Relaxed crystal structures

ThNCl (P4/nmm), relaxed in r2SCAN:
{"group": "P4/nmm", "origin": 2, "cell": {"a": 4.089, "c": 7.011}, "sites": [["Th", "2c", 0.25, 0.25, 0.1645], ["N", "2a", 0.75, 0.25, 0], ["Cl", "2c", 0.25, 0.25, 0.6227]]}

K2O (P4/nmm), relaxed in r2SCAN:
{"group": "P4/nmm", "origin": 2, "cell": {"a": 4.363, "c": 6.549}, "sites": [["K", "2c", 0.25, 0.25, 0.6148], ["K", "2a", 0.75, 0.25, 0], ["O", "2c", 0.25, 0.25, 0.233]]}

CsHSe (P4/nmm), relaxed in r2SCAN:
{"group": "P4/nmm", "origin": 2, "cell": {"a": 6.586, "c": 4.099}, "sites": [["Cs", "2a", 0.75, 0.25, 0], ["Se", "2c", 0.25, 0.25, 0.4797], ["H", "2c", 0.25, 0.25, 0.8381]]}

CsHS (P4/nmm), relaxed in r2SCAN:
{"group": "P4/nmm", "origin": 2, "cell": {"a": 6.38, "c": 3.952}, "sites": [["Cs", "2a", 0.75, 0.25, 0], ["S", "2c", 0.25, 0.25, 0.4764], ["H", "2c", 0.25, 0.25, 0.8166]]}

RbHS (P4/nmm), relaxed in r2SCAN:
{"group": "P4/nmm", "origin": 2, "cell": {"a": 6.097, "c": 3.829}, "sites": [["Rb", "2a", 0.75, 0.25, 0], ["S", "2c", 0.25, 0.25, 0.4323], ["H", "2c", 0.25, 0.25, 0.7832]]}
